Relaxed structures: RbAlPH

Biaxial strain was applied to RbAlPH in the (0001) plane. Positive strain is tensile. Indices refer to the conventional cell of the ordered crystal (P63mc). The atoms and the rest of the lattice relaxed, so that the only stress is the imposed one.

RbAlPH (P63mc), relaxed in SCAN (VASP):
{"group": "P6_3mc", "cell": {"a": 3.959, "c": 12.687}, "sites": [["Al", "2a", 0, 0, 0.2416], ["H", "2a", 0, 0, 0.1113], ["P", "2b", "1/3", "2/3", 0.2983], ["Rb", "2b", "1/3", "2/3", 0.9999]]}

RbAlPH (P63mc), relaxed in B3LYP+SOC (our DFT code):
{"group": "P6_3mc", "cell": {"a": 4.001, "c": 12.964}, "sites": [["Al", "2a", 0, 0, 0.2416], ["H", "2a", 0, 0, 0.1135], ["P", "2b", "1/3", "2/3", 0.297], ["Rb", "2b", "1/3", "2/3", 0.999]]}

RbAlPH (P63mc), relaxed in rev-vdW-DF2 (CP2K):
{"group": "P6_3mc", "cell": {"a": 3.981, "c": 12.714}, "sites": [["Al", "2a", 0, 0, 0.2416], ["H", "2a", 0, 0, 0.1105], ["P", "2b", "1/3", "2/3", 0.2998], ["Rb", "2b", "1/3", "2/3", 0.9992]]}

RbAlPH (P63mc), -3% biaxial strain in the (0001) plane, relaxed in HSE06 (our DFT code):
{"group": "P6_3mc", "cell": {"a": 3.85, "c": 13.034}, "sites": [["Al", "2a", 0, 0, 0.2408], ["H", "2a", 0, 0, 0.1131], ["P", "2b", "1/3", "2/3", 0.3001], ["Rb", "2b", "1/3", "2/3", 0.9971]]}

RbAlPH (P63mc), -3% biaxial strain in the (0001) plane, relaxed in PBEsol (our DFT code):
{"group": "P6_3mc", "cell": {"a": 3.839, "c": 12.855}, "sites": [["Al", "2a", 0, 0, 0.2408], ["H", "2a", 0, 0, 0.1108], ["P", "2b", "1/3", "2/3", 0.3019], ["Rb", "2b", "1/3", "2/3", 0.9975]]}

RbAlPH (P63mc), -3% biaxial strain in the (0001) plane, relaxed in r2SCAN (our DFT code):
{"group": "P6_3mc", "cell": {"a": 3.851, "c": 13.015}, "sites": [["Al", "2a", 0, 0, 0.2407], ["H", "2a", 0, 0, 0.1132], ["P", "2b", "1/3", "2/3", 0.2998], ["Rb", "2b", "1/3", "2/3", 0.9974]]}

RbAlPH (P63mc), -3% biaxial strain in the (0001) plane, relaxed in LDA (GPAW):
{"group": "P6_3mc", "cell": {"a": 3.806, "c": 12.647}, "sites": [["Al", "2a", 0, 0, 0.2409], ["H", "2a", 0, 0, 0.1093], ["P", "2b", "1/3", "2/3", 0.3028], ["Rb", "2b", "1/3", "2/3", 0.9981]]}

RbAlPH (P63mc), -3% biaxial strain in the (0001) plane, relaxed in SCAN (VASP):
{"group": "P6_3mc", "cell": {"a": 3.84, "c": 12.96}, "sites": [["Al", "2a", 0, 0, 0.2404], ["H", "2a", 0, 0, 0.1127], ["P", "2b", "1/3", "2/3", 0.3], ["Rb", "2b", "1/3", "2/3", 0.9979]]}

RbAlPH (P63mc), -3% biaxial strain in the (0001) plane, relaxed in B3LYP+SOC (our DFT code):
{"group": "P6_3mc", "cell": {"a": 3.881, "c": 13.203}, "sites": [["Al", "2a", 0, 0, 0.2406], ["H", "2a", 0, 0, 0.1146], ["P", "2b", "1/3", "2/3", 0.2986], ["Rb", "2b", "1/3", "2/3", 0.9973]]}

RbAlPH (P63mc), -3% biaxial strain in the (0001) plane, relaxed in rev-vdW-DF2 (CP2K):
{"group": "P6_3mc", "cell": {"a": 3.862, "c": 12.978}, "sites": [["Al", "2a", 0, 0, 0.2405], ["H", "2a", 0, 0, 0.1119], ["P", "2b", "1/3", "2/3", 0.3014], ["Rb", "2b", "1/3", "2/3", 0.9973]]}

RbAlPH (P63mc), -1.5% biaxial strain in the (0001) plane, relaxed in HSE06 (our DFT code):
{"group": "P6_3mc", "cell": {"a": 3.91, "c": 12.899}, "sites": [["Al", "2a", 0, 0, 0.2414], ["H", "2a", 0, 0, 0.1125], ["P", "2b", "1/3", "2/3", 0.2991], ["Rb", "2b", "1/3", "2/3", 0.9982]]}

RbAlPH (P63mc), -1.5% biaxial strain in the (0001) plane, relaxed in PBEsol (our DFT code):
{"group": "P6_3mc", "cell": {"a": 3.898, "c": 12.71}, "sites": [["Al", "2a", 0, 0, 0.2415], ["H", "2a", 0, 0, 0.1101], ["P", "2b", "1/3", "2/3", 0.3009], ["Rb", "2b", "1/3", "2/3", 0.9987]]}

RbAlPH (P63mc), -1.5% biaxial strain in the (0001) plane, relaxed in r2SCAN (our DFT code):
{"group": "P6_3mc", "cell": {"a": 3.911, "c": 12.879}, "sites": [["Al", "2a", 0, 0, 0.2413], ["H", "2a", 0, 0, 0.1125], ["P", "2b", "1/3", "2/3", 0.2987], ["Rb", "2b", "1/3", "2/3", 0.9985]]}

RbAlPH (P63mc), -1.5% biaxial strain in the (0001) plane, relaxed in LDA (GPAW):
{"group": "P6_3mc", "cell": {"a": 3.865, "c": 12.493}, "sites": [["Al", "2a", 0, 0, 0.2416], ["H", "2a", 0, 0, 0.1085], ["P", "2b", "1/3", "2/3", 0.3018], ["Rb", "2b", "1/3", "2/3", 0.9992]]}

RbAlPH (P63mc), -1.5% biaxial strain in the (0001) plane, relaxed in SCAN (VASP):
{"group": "P6_3mc", "cell": {"a": 3.899, "c": 12.82}, "sites": [["Al", "2a", 0, 0, 0.241], ["H", "2a", 0, 0, 0.112], ["P", "2b", "1/3", "2/3", 0.2991], ["Rb", "2b", "1/3", "2/3", 0.999]]}

RbAlPH (P63mc), -1.5% biaxial strain in the (0001) plane, relaxed in B3LYP+SOC (our DFT code):
{"group": "P6_3mc", "cell": {"a": 3.941, "c": 13.08}, "sites": [["Al", "2a", 0, 0, 0.2411], ["H", "2a", 0, 0, 0.114], ["P", "2b", "1/3", "2/3", 0.2977], ["Rb", "2b", "1/3", "2/3", 0.9982]]}

RbAlPH (P63mc), -1.5% biaxial strain in the (0001) plane, relaxed in rev-vdW-DF2 (CP2K):
{"group": "P6_3mc", "cell": {"a": 3.921, "c": 12.843}, "sites": [["Al", "2a", 0, 0, 0.2411], ["H", "2a", 0, 0, 0.1112], ["P", "2b", "1/3", "2/3", 0.3005], ["Rb", "2b", "1/3", "2/3", 0.9983]]}

RbAlPH (P63mc), +1.5% biaxial strain in the (0001) plane, relaxed in HSE06 (our DFT code):
{"group": "P6_3mc", "cell": {"a": 4.029, "c": 12.653}, "sites": [["Al", "2a", 0, 0, 0.2424], ["H", "2a", 0, 0, 0.1114], ["P", "2b", "1/3", "2/3", 0.2974], ["Rb", "2b", "1/3", "2/3", 0.9999]]}

RbAlPH (P63mc), +1.5% biaxial strain in the (0001) plane, relaxed in PBEsol (our DFT code):
{"group": "P6_3mc", "cell": {"a": 4.017, "c": 12.447}, "sites": [["Al", "2a", 0, 0, 0.2427], ["H", "2a", 0, 0, 0.1088], ["P", "2b", "1/3", "2/3", 0.2992], ["Rb", "2b", "1/3", "2/3", 0.0004]]}

RbAlPH (P63mc), +1.5% biaxial strain in the (0001) plane, relaxed in r2SCAN (our DFT code):
{"group": "P6_3mc", "cell": {"a": 4.03, "c": 12.63}, "sites": [["Al", "2a", 0, 0, 0.2424], ["H", "2a", 0, 0, 0.1114], ["P", "2b", "1/3", "2/3", 0.2972], ["Rb", "2b", "1/3", "2/3", 0.0001]]}

RbAlPH (P63mc), +1.5% biaxial strain in the (0001) plane, relaxed in LDA (GPAW):
{"group": "P6_3mc", "cell": {"a": 3.982, "c": 12.213}, "sites": [["Al", "2a", 0, 0, 0.243], ["H", "2a", 0, 0, 0.107], ["P", "2b", "1/3", "2/3", 0.3002], ["Rb", "2b", "1/3", "2/3", 0.0009]]}

RbAlPH (P63mc), +1.5% biaxial strain in the (0001) plane, relaxed in SCAN (VASP):
{"group": "P6_3mc", "cell": {"a": 4.018, "c": 12.626}, "sites": [["Al", "2a", 0, 0, 0.2428], ["H", "2a", 0, 0, 0.1118], ["P", "2b", "1/3", "2/3", 0.2967], ["Rb", "2b", "1/3", "2/3", 0.9999]]}

RbAlPH (P63mc), +1.5% biaxial strain in the (0001) plane, relaxed in B3LYP+SOC (our DFT code):
{"group": "P6_3mc", "cell": {"a": 4.061, "c": 12.854}, "sites": [["Al", "2a", 0, 0, 0.242], ["H", "2a", 0, 0, 0.1131], ["P", "2b", "1/3", "2/3", 0.2963], ["Rb", "2b", "1/3", "2/3", 0.9997]]}

RbAlPH (P63mc), +1.5% biaxial strain in the (0001) plane, relaxed in rev-vdW-DF2 (CP2K):
{"group": "P6_3mc", "cell": {"a": 4.041, "c": 12.592}, "sites": [["Al", "2a", 0, 0, 0.2421], ["H", "2a", 0, 0, 0.1099], ["P", "2b", "1/3", "2/3", 0.2992], ["Rb", "2b", "1/3", "2/3", 0.9999]]}

RbAlPH (P63mc), +3% biaxial strain in the (0001) plane, relaxed in HSE06 (our DFT code):
{"group": "P6_3mc", "cell": {"a": 4.088, "c": 12.542}, "sites": [["Al", "2a", 0, 0, 0.2429], ["H", "2a", 0, 0, 0.1109], ["P", "2b", "1/3", "2/3", 0.2967], ["Rb", "2b", "1/3", "2/3", 0.0005]]}

RbAlPH (P63mc), +3% biaxial strain in the (0001) plane, relaxed in PBEsol (our DFT code):
{"group": "P6_3mc", "cell": {"a": 4.076, "c": 12.328}, "sites": [["Al", "2a", 0, 0, 0.2433], ["H", "2a", 0, 0, 0.1082], ["P", "2b", "1/3", "2/3", 0.2985], ["Rb", "2b", "1/3", "2/3", 0.001]]}

RbAlPH (P63mc), +3% biaxial strain in the (0001) plane, relaxed in r2SCAN (our DFT code):
{"group": "P6_3mc", "cell": {"a": 4.09, "c": 12.518}, "sites": [["Al", "2a", 0, 0, 0.243], ["H", "2a", 0, 0, 0.1109], ["P", "2b", "1/3", "2/3", 0.2966], ["Rb", "2b", "1/3", "2/3", 0.0007]]}

RbAlPH (P63mc), +3% biaxial strain in the (0001) plane, relaxed in LDA (GPAW):
{"group": "P6_3mc", "cell": {"a": 4.041, "c": 12.086}, "sites": [["Al", "2a", 0, 0, 0.2436], ["H", "2a", 0, 0, 0.1063], ["P", "2b", "1/3", "2/3", 0.2996], ["Rb", "2b", "1/3", "2/3", 0.0015]]}

RbAlPH (P63mc), +3% biaxial strain in the (0001) plane, relaxed in SCAN (VASP):
{"group": "P6_3mc", "cell": {"a": 4.077, "c": 12.514}, "sites": [["Al", "2a", 0, 0, 0.2434], ["H", "2a", 0, 0, 0.1113], ["P", "2b", "1/3", "2/3", 0.2961], ["Rb", "2b", "1/3", "2/3", 0.0004]]}

RbAlPH (P63mc), +3% biaxial strain in the (0001) plane, relaxed in B3LYP+SOC (our DFT code):
{"group": "P6_3mc", "cell": {"a": 4.121, "c": 12.752}, "sites": [["Al", "2a", 0, 0, 0.2424], ["H", "2a", 0, 0, 0.1126], ["P", "2b", "1/3", "2/3", 0.2958], ["Rb", "2b", "1/3", "2/3", 0.0003]]}

RbAlPH (P63mc), +3% biaxial strain in the (0001) plane, relaxed in rev-vdW-DF2 (CP2K):
{"group": "P6_3mc", "cell": {"a": 4.1, "c": 12.477}, "sites": [["Al", "2a", 0, 0, 0.2426], ["H", "2a", 0, 0, 0.1093], ["P", "2b", "1/3", "2/3", 0.2987], ["Rb", "2b", "1/3", "2/3", 0.0005]]}

RbAlPH (P63mc), +3% biaxial strain in the (0001) plane, other dimensions held, relaxed in HSE06 (our DFT code):
{"group": "P6_3mc", "cell": {"a": 4.088, "c": 12.771}, "sites": [["Al", "2a", 0, 0, 0.2427], ["H", "2a", 0, 0, 0.1125], ["P", "2b", "1/3", "2/3", 0.2962], ["Rb", "2b", "1/3", "2/3", 0.9997]]}

RbAlPH (P63mc), +3% biaxial strain in the (0001) plane, other dimensions held, relaxed in PBEsol (our DFT code):
{"group": "P6_3mc", "cell": {"a": 4.076, "c": 12.574}, "sites": [["Al", "2a", 0, 0, 0.2431], ["H", "2a", 0, 0, 0.11], ["P", "2b", "1/3", "2/3", 0.298], ["Rb", "2b", "1/3", "2/3", 0.0001]]}

RbAlPH (P63mc), +3% biaxial strain in the (0001) plane, other dimensions held, relaxed in r2SCAN (our DFT code):
{"group": "P6_3mc", "cell": {"a": 4.09, "c": 12.751}, "sites": [["Al", "2a", 0, 0, 0.2427], ["H", "2a", 0, 0, 0.1125], ["P", "2b", "1/3", "2/3", 0.2961], ["Rb", "2b", "1/3", "2/3", 0.9999]]}

RbAlPH (P63mc), +3% biaxial strain in the (0001) plane, other dimensions held, relaxed in LDA (GPAW):
{"group": "P6_3mc", "cell": {"a": 4.041, "c": 12.348}, "sites": [["Al", "2a", 0, 0, 0.2433], ["H", "2a", 0, 0, 0.1082], ["P", "2b", "1/3", "2/3", 0.299], ["Rb", "2b", "1/3", "2/3", 0.0006]]}

RbAlPH (P63mc), +3% biaxial strain in the (0001) plane, other dimensions held, relaxed in SCAN (VASP):
{"group": "P6_3mc", "cell": {"a": 4.077, "c": 12.686}, "sites": [["Al", "2a", 0, 0, 0.2423], ["H", "2a", 0, 0, 0.1118], ["P", "2b", "1/3", "2/3", 0.2959], ["Rb", "2b", "1/3", "2/3", 0.0011]]}

RbAlPH (P63mc), +3% biaxial strain in the (0001) plane, other dimensions held, relaxed in B3LYP+SOC (our DFT code):
{"group": "P6_3mc", "cell": {"a": 4.121, "c": 12.964}, "sites": [["Al", "2a", 0, 0, 0.2422], ["H", "2a", 0, 0, 0.114], ["P", "2b", "1/3", "2/3", 0.2954], ["Rb", "2b", "1/3", "2/3", 0.9995]]}

RbAlPH (P63mc), +3% biaxial strain in the (0001) plane, other dimensions held, relaxed in rev-vdW-DF2 (CP2K):
{"group": "P6_3mc", "cell": {"a": 4.1, "c": 12.713}, "sites": [["Al", "2a", 0, 0, 0.2424], ["H", "2a", 0, 0, 0.1109], ["P", "2b", "1/3", "2/3", 0.2982], ["Rb", "2b", "1/3", "2/3", 0.9996]]}
